Relaxed structures from a DFT study of PH2(tBu) adsorbed on α-cristobalite SiO2(101) with 4.9 single silanols per nm²

They can include metastable forms and reference structures, such as a clean host or a free molecule. Learned potentials proposed many of the starting structures, and made any amorphous part.

A slab (C4H27O64PSi32), relaxed in r2SCAN+rVV10 with the first 40 atoms held:
128
Lattice="12.8567 0 0 -2.0524 12.6918 0 0 0 29" pbc="T T F"
H 7.08 2.814 5
H 3.353 5.987 5
H -0.375 9.16 5
H 8.755 12.333 5
H 1.73 0.184 5.474
H 10.859 3.357 5.474
H 7.132 6.53 5.474
H 3.405 9.703 5.474
O 5.86 1.102 6.332
O 2.133 4.275 6.332
O 11.262 7.448 6.332
O 7.535 10.621 6.332
Si 6.589 2.542 6.355
Si 2.862 5.715 6.355
Si -0.866 8.888 6.355
Si 8.264 12.061 6.355
Si 2.254 0.294 6.843
O 9.267 0.518 6.773
Si 11.383 3.467 6.843
O 5.539 3.691 6.773
Si 7.656 6.64 6.843
O 1.812 6.864 6.773
Si 3.929 9.813 6.843
O 10.941 10.037 6.773
O 0 2.816 6.898
O 9.129 5.989 6.898
O 5.402 9.162 6.898
O 1.675 12.335 6.898
Si 5.232 0.017 7.345
O 2.383 1.84 7.29
Si 1.505 3.19 7.345
O 11.512 5.013 7.29
Si 10.634 6.363 7.345
O 7.785 8.186 7.29
Si 6.907 9.536 7.345
O 4.058 11.358 7.29
O 7.806 2.577 7.414
O 4.078 5.75 7.414
O 0.351 8.923 7.414
O 9.48 12.096 7.414
Si 9.107 1.72 7.85
O 10.408 2.676 7.863
Si 5.378 4.892 7.853
O 6.679 5.848 7.864
Si 1.649 8.065 7.856
O 2.954 9.018 7.864
Si 10.777 11.238 7.851
O -0.774 12.19 7.865
O 5.262 0.642 8.829
O 1.538 3.829 8.824
O 10.667 7.017 8.816
O 6.901 10.167 8.832
O 8.927 1.149 9.349
O 10.55 10.674 9.346
O 5.202 4.309 9.352
O 1.445 7.507 9.36
O 0.107 2.132 10.227
O 9.198 5.347 10.198
Si 9.988 6.762 10.25
Si 4.602 0.399 10.276
Si 0.877 3.558 10.265
O 5.468 8.532 10.307
Si 6.256 9.947 10.294
O 1.753 11.68 10.272
O 3.573 1.61 10.583
O -0.154 4.752 10.607
O 8.973 7.964 10.595
O 5.255 11.164 10.645
Si 9.415 1.371 10.877
Si 5.676 4.529 10.885
Si 1.921 7.689 10.9
Si 11.061 10.847 10.872
O -0.326 10.213 11.034
O 10.883 0.749 11.121
O 3.391 7.067 11.112
O 9.543 2.942 11.24
O 7.153 3.934 11.15
O 5.772 6.092 11.26
O 2.031 9.245 11.324
O -1.655 12.408 11.284
O 5.756 0.428 11.405
Si 12.432 1.104 11.368
O 2.035 3.567 11.395
Si 8.705 4.315 11.352
O 11.147 6.753 11.379
Si 4.926 7.463 11.405
O 7.444 9.96 11.392
Si 1.199 10.624 11.378
Si 3.369 2.716 11.748
Si -0.394 5.886 11.74
O 8.361 0.621 11.837
O 4.634 3.725 11.837
O 0.876 6.878 11.838
Si 8.748 9.08 11.752
O 10.029 10.065 11.84
Si 5.052 12.3 11.792
O -0.203 1.804 12.827
O 8.969 5.019 12.804
O 5.06 8.071 12.901
O 1.408 11.245 12.865
H 1.21 12.178 13.01
O 3.094 1.911 13.132
H 9.894 5.01 13.097
H 0.692 1.735 13.185
O -0.766 5.158 13.153
H 5.946 8.283 13.219
O 8.418 8.345 13.165
H -0.422 4.268 13.288
H 8.714 7.433 13.265
O 4.923 11.665 13.273
H 6.516 2.431 13.447
H 4.172 11.087 13.438
H 3.565 2.158 13.965
H 8.088 2.859 14.126
H 5.528 4.719 14.062
C 7.106 2.443 14.366
H 7.137 5.169 14.626
H 7.25 1.411 14.694
C 6.189 4.72 14.931
C 6.444 3.301 15.449
H 5.741 5.352 15.7
P 4.782 2.533 15.792
H 5.182 1.395 16.535
H 8.282 3.811 16.453
C 7.322 3.344 16.697
H 4.376 3.293 16.917
H 7.525 2.341 17.078
H 6.858 3.927 17.495

A slab (C4H27O64PSi32), relaxed in r2SCAN+rVV10 with the first 40 atoms held:
128
Lattice="12.8567 0 0 -2.0524 12.6918 0 0 0 29" pbc="T T F"
H 7.08 2.814 5
H 3.353 5.987 5
H -0.375 9.16 5
H 8.755 12.333 5
H 1.73 0.184 5.474
H 10.859 3.357 5.474
H 7.132 6.53 5.474
H 3.405 9.703 5.474
O 5.86 1.102 6.332
O 2.133 4.275 6.332
O 11.262 7.448 6.332
O 7.535 10.621 6.332
Si 6.589 2.542 6.355
Si 2.862 5.715 6.355
Si -0.866 8.888 6.355
Si 8.264 12.061 6.355
Si 2.254 0.294 6.843
O 9.267 0.518 6.773
Si 11.383 3.467 6.843
O 5.539 3.691 6.773
Si 7.656 6.64 6.843
O 1.812 6.864 6.773
Si 3.929 9.813 6.843
O 10.941 10.037 6.773
O 0 2.816 6.898
O 9.129 5.989 6.898
O 5.402 9.162 6.898
O 1.675 12.335 6.898
Si 5.232 0.017 7.345
O 2.383 1.84 7.29
Si 1.505 3.19 7.345
O 11.512 5.013 7.29
Si 10.634 6.363 7.345
O 7.785 8.186 7.29
Si 6.907 9.536 7.345
O 4.058 11.358 7.29
O 7.806 2.577 7.414
O 4.078 5.75 7.414
O 0.351 8.923 7.414
O 9.48 12.096 7.414
Si 9.108 1.719 7.852
O 10.407 2.677 7.864
Si 5.378 4.893 7.854
O 6.68 5.848 7.863
Si 1.65 8.064 7.853
O 2.952 9.02 7.863
Si 10.778 11.237 7.852
O -0.775 12.191 7.864
O 5.228 0.644 8.835
O 1.521 3.847 8.813
O 10.655 7.008 8.822
O 6.931 10.182 8.821
O 1.462 7.481 9.348
O 10.57 10.659 9.345
O 8.93 1.148 9.353
O 5.199 4.329 9.361
O 0.087 2.171 10.237
O 9.197 5.346 10.237
O 5.453 8.524 10.221
Si 4.578 0.433 10.297
Si 0.851 3.6 10.253
Si 9.978 6.767 10.26
Si 6.245 9.938 10.253
O 1.733 11.714 10.317
O 3.585 1.659 10.642
O -0.183 4.798 10.582
O 8.957 7.973 10.59
O 5.226 11.145 10.581
Si 9.404 1.358 10.889
Si 5.665 4.554 10.897
Si 1.925 7.701 10.886
Si 11.051 10.864 10.879
O 3.399 7.097 11.146
O -0.342 10.229 11.103
O 10.88 0.769 11.15
O 7.134 3.946 11.167
O 2.04 9.267 11.248
O -1.67 12.429 11.247
O 9.499 2.925 11.272
O 5.783 6.121 11.267
O 5.763 0.45 11.404
Si 12.434 1.129 11.378
O 2.017 3.652 11.366
Si 8.686 4.312 11.383
O 11.134 6.788 11.393
Si 4.942 7.494 11.37
O 7.398 9.952 11.389
Si 1.189 10.633 11.405
Si -0.402 5.918 11.735
Si 8.723 9.093 11.739
Si 5.026 12.26 11.741
O 8.357 0.555 11.822
Si 3.328 2.796 11.774
O 0.872 6.909 11.828
O 9.99 10.092 11.83
O 4.615 3.78 11.856
O -0.171 1.808 12.838
O 8.94 5.005 12.841
O 5.172 8.201 12.825
O 1.31 11.233 12.904
H 9.861 4.989 13.143
O -0.759 5.186 13.148
H 0.741 1.767 13.164
O 2.918 2.16 13.202
H 6.081 8.169 13.156
O 8.371 8.363 13.153
H 4.959 10.593 13.233
H 2.186 11.457 13.237
O 4.733 11.528 13.165
H -0.363 4.322 13.313
H 8.75 7.49 13.307
H 6.737 2.287 13.448
H 3.558 1.658 13.752
H 7.769 1.234 14.431
C 7.266 2.203 14.401
H 8.03 2.985 14.422
H 5.082 3.861 14.56
P 4.993 1.073 15.419
C 5.625 3.744 15.5
C 6.317 2.38 15.587
H 6.379 4.535 15.551
H 3.699 12.608 15.721
H 4.925 3.895 16.325
H 4.392 1.181 16.699
C 7.083 2.254 16.901
H 7.579 1.285 16.981
H 7.852 3.031 16.955
H 6.423 2.373 17.762

A slab (C4H27O64PSi32), relaxed in r2SCAN+rVV10 with the first 40 atoms held:
128
Lattice="12.8567 0 0 -2.0524 12.6918 0 0 0 29" pbc="T T F"
H 7.08 2.814 5
H 3.353 5.987 5
H -0.375 9.16 5
H 8.755 12.333 5
H 1.73 0.184 5.474
H 10.859 3.357 5.474
H 7.132 6.53 5.474
H 3.405 9.703 5.474
O 5.86 1.102 6.332
O 2.133 4.275 6.332
O 11.262 7.448 6.332
O 7.535 10.621 6.332
Si 6.589 2.542 6.355
Si 2.862 5.715 6.355
Si -0.866 8.888 6.355
Si 8.264 12.061 6.355
Si 2.254 0.294 6.843
O 9.267 0.518 6.773
Si 11.383 3.467 6.843
O 5.539 3.691 6.773
Si 7.656 6.64 6.843
O 1.812 6.864 6.773
Si 3.929 9.813 6.843
O 10.941 10.037 6.773
O 0 2.816 6.898
O 9.129 5.989 6.898
O 5.402 9.162 6.898
O 1.675 12.335 6.898
Si 5.232 0.017 7.345
O 2.383 1.84 7.29
Si 1.505 3.19 7.345
O 11.512 5.013 7.29
Si 10.634 6.363 7.345
O 7.785 8.186 7.29
Si 6.907 9.536 7.345
O 4.058 11.358 7.29
O 7.806 2.577 7.414
O 4.078 5.75 7.414
O 0.351 8.923 7.414
O 9.48 12.096 7.414
Si 9.107 1.72 7.853
O 10.408 2.677 7.864
Si 5.378 4.893 7.854
O 6.681 5.847 7.864
Si 1.65 8.063 7.853
O 2.952 9.02 7.864
Si 10.778 11.237 7.853
O -0.774 12.191 7.864
O 5.227 0.647 8.834
O 1.52 3.848 8.812
O 10.657 7.009 8.822
O 6.928 10.183 8.821
O 1.462 7.476 9.346
O 10.57 10.662 9.348
O 8.928 1.155 9.356
O 5.193 4.331 9.361
O 0.101 2.162 10.238
O 9.213 5.334 10.231
O 5.463 8.515 10.222
Si 4.58 0.433 10.297
Si 0.856 3.595 10.254
Si 9.984 6.76 10.26
Si 6.248 9.933 10.256
O 1.742 11.709 10.315
O 3.582 1.653 10.645
O -0.183 4.788 10.588
O 8.955 7.958 10.595
O 5.224 11.134 10.592
Si 9.405 1.355 10.893
Si 5.666 4.548 10.896
Si 1.929 7.695 10.883
Si 11.055 10.859 10.882
O 10.884 0.771 11.145
O 3.404 7.091 11.14
O -0.336 10.23 11.1
O 7.138 3.942 11.151
O 2.045 9.261 11.243
O 9.496 2.919 11.292
O 5.786 6.114 11.275
O -1.672 12.422 11.262
O 5.77 0.455 11.399
Si 12.437 1.125 11.381
O 2.025 3.653 11.362
Si 8.688 4.31 11.38
O 11.14 6.784 11.392
Si 4.945 7.488 11.371
O 7.407 9.95 11.386
Si 1.198 10.628 11.402
Si -0.397 5.912 11.737
Si 8.726 9.084 11.74
Si 5.024 12.258 11.744
O 8.365 0.54 11.824
Si 3.331 2.792 11.778
O 0.878 6.901 11.827
O 9.999 10.076 11.83
O 4.624 3.768 11.857
O -0.172 1.811 12.838
O 8.93 5.017 12.834
O 5.172 8.195 12.826
O 1.328 11.225 12.901
H 9.846 4.996 13.148
H 0.738 1.767 13.171
O 2.914 2.161 13.204
O -0.753 5.186 13.153
H 6.08 8.162 13.158
O 8.371 8.357 13.155
H 2.213 11.41 13.235
O 4.713 11.537 13.171
H -0.37 4.316 13.313
H 8.732 7.475 13.301
H 4.969 10.611 13.258
H 6.748 2.281 13.415
H 3.566 1.733 13.801
H 8.107 2.947 14.319
H 7.738 1.221 14.434
C 7.295 2.216 14.359
H 5.202 4.002 14.481
C 5.776 3.912 15.405
H 6.576 4.658 15.375
P 5.002 1.273 15.492
C 6.391 2.518 15.555
H 5.719 0.099 15.829
H 5.12 4.157 16.244
H 4.446 1.466 16.782
H 8 3.158 16.84
C 7.187 2.425 16.854
H 7.629 1.436 16.98
H 6.561 2.634 17.723

A slab (C4H27O64PSi32), relaxed in r2SCAN+rVV10 with the first 40 atoms held:
128
Lattice="12.8567 0 0 -2.0524 12.6918 0 0 0 29" pbc="T T F"
H 7.08 2.814 5
H 3.353 5.987 5
H -0.375 9.16 5
H 8.755 12.333 5
H 1.73 0.184 5.474
H 10.859 3.357 5.474
H 7.132 6.53 5.474
H 3.405 9.703 5.474
O 5.86 1.102 6.332
O 2.133 4.275 6.332
O 11.262 7.448 6.332
O 7.535 10.621 6.332
Si 6.589 2.542 6.355
Si 2.862 5.715 6.355
Si -0.866 8.888 6.355
Si 8.264 12.061 6.355
Si 2.254 0.294 6.843
O 9.267 0.518 6.773
Si 11.383 3.467 6.843
O 5.539 3.691 6.773
Si 7.656 6.64 6.843
O 1.812 6.864 6.773
Si 3.929 9.813 6.843
O 10.941 10.037 6.773
O 0 2.816 6.898
O 9.129 5.989 6.898
O 5.402 9.162 6.898
O 1.675 12.335 6.898
Si 5.232 0.017 7.345
O 2.383 1.84 7.29
Si 1.505 3.19 7.345
O 11.512 5.013 7.29
Si 10.634 6.363 7.345
O 7.785 8.186 7.29
Si 6.907 9.536 7.345
O 4.058 11.358 7.29
O 7.806 2.577 7.414
O 4.078 5.75 7.414
O 0.351 8.923 7.414
O 9.48 12.096 7.414
Si 5.38 4.893 7.849
Si 9.106 1.718 7.852
O 10.406 2.676 7.864
O 6.68 5.851 7.862
Si 1.651 8.063 7.853
O 2.952 9.021 7.863
Si 10.779 11.237 7.852
O -0.775 12.193 7.864
O 5.219 0.653 8.83
O 1.522 3.835 8.821
O 10.654 7.01 8.822
O 6.924 10.183 8.822
O 8.923 1.139 9.35
O 5.214 4.315 9.347
O 1.469 7.472 9.345
O 10.579 10.659 9.347
O 0.05 2.186 10.242
O 9.181 5.371 10.245
O 5.429 8.563 10.245
Si 4.562 0.456 10.291
Si 0.839 3.601 10.258
Si 9.975 6.784 10.261
Si 6.24 9.964 10.261
O 1.722 11.735 10.319
O 3.571 1.685 10.629
O -0.178 4.817 10.575
O 8.963 7.997 10.588
O 5.243 11.188 10.591
Si 9.398 1.367 10.882
Si 5.674 4.566 10.879
Si 1.932 7.705 10.881
Si 11.058 10.874 10.881
O 10.864 0.756 11.15
O -0.337 10.243 11.12
O 9.515 2.939 11.23
O 7.135 3.949 11.182
O 5.803 6.14 11.214
O 3.402 7.097 11.157
O 2.048 9.276 11.218
O -1.67 12.443 11.238
O 5.751 0.485 11.391
Si 12.415 1.129 11.377
O 1.986 3.628 11.394
Si 8.691 4.316 11.378
O 11.131 6.799 11.394
Si 4.946 7.498 11.374
O 7.397 9.969 11.394
Si 1.201 10.64 11.404
Si -0.4 5.932 11.731
Si 8.725 9.114 11.74
Si 5.011 12.305 11.744
O 8.339 0.606 11.839
Si 3.334 2.816 11.774
O 4.599 3.826 11.828
O 0.871 6.926 11.827
O 9.993 10.111 11.834
O -0.201 1.798 12.844
O 5.19 8.152 12.848
O 8.954 4.971 12.85
O 1.354 11.217 12.908
H 9.878 4.964 13.141
O -0.757 5.198 13.143
H 0.688 1.704 13.211
O 3.031 2.176 13.227
H 6.104 8.123 13.164
O 8.37 8.385 13.154
H 2.245 11.402 13.227
O 4.677 11.592 13.169
H -0.339 4.349 13.32
H 8.802 7.546 13.346
H 5.033 10.712 13.328
H 3.816 1.956 13.771
H 7.02 2.273 13.769
H 6.524 4.98 13.961
H 4.824 4.819 14.436
P 5.954 2.137 14.694
C 5.846 4.892 14.813
H 8.35 3.873 15.314
H 5.925 5.813 15.399
H 6.629 1.214 15.531
C 6.219 3.696 15.694
C 7.667 3.827 16.163
H 4.232 3.543 16.583
H 7.786 4.748 16.744
H 7.958 2.988 16.798
C 5.275 3.621 16.897
H 5.505 2.766 17.536
H 5.377 4.527 17.501
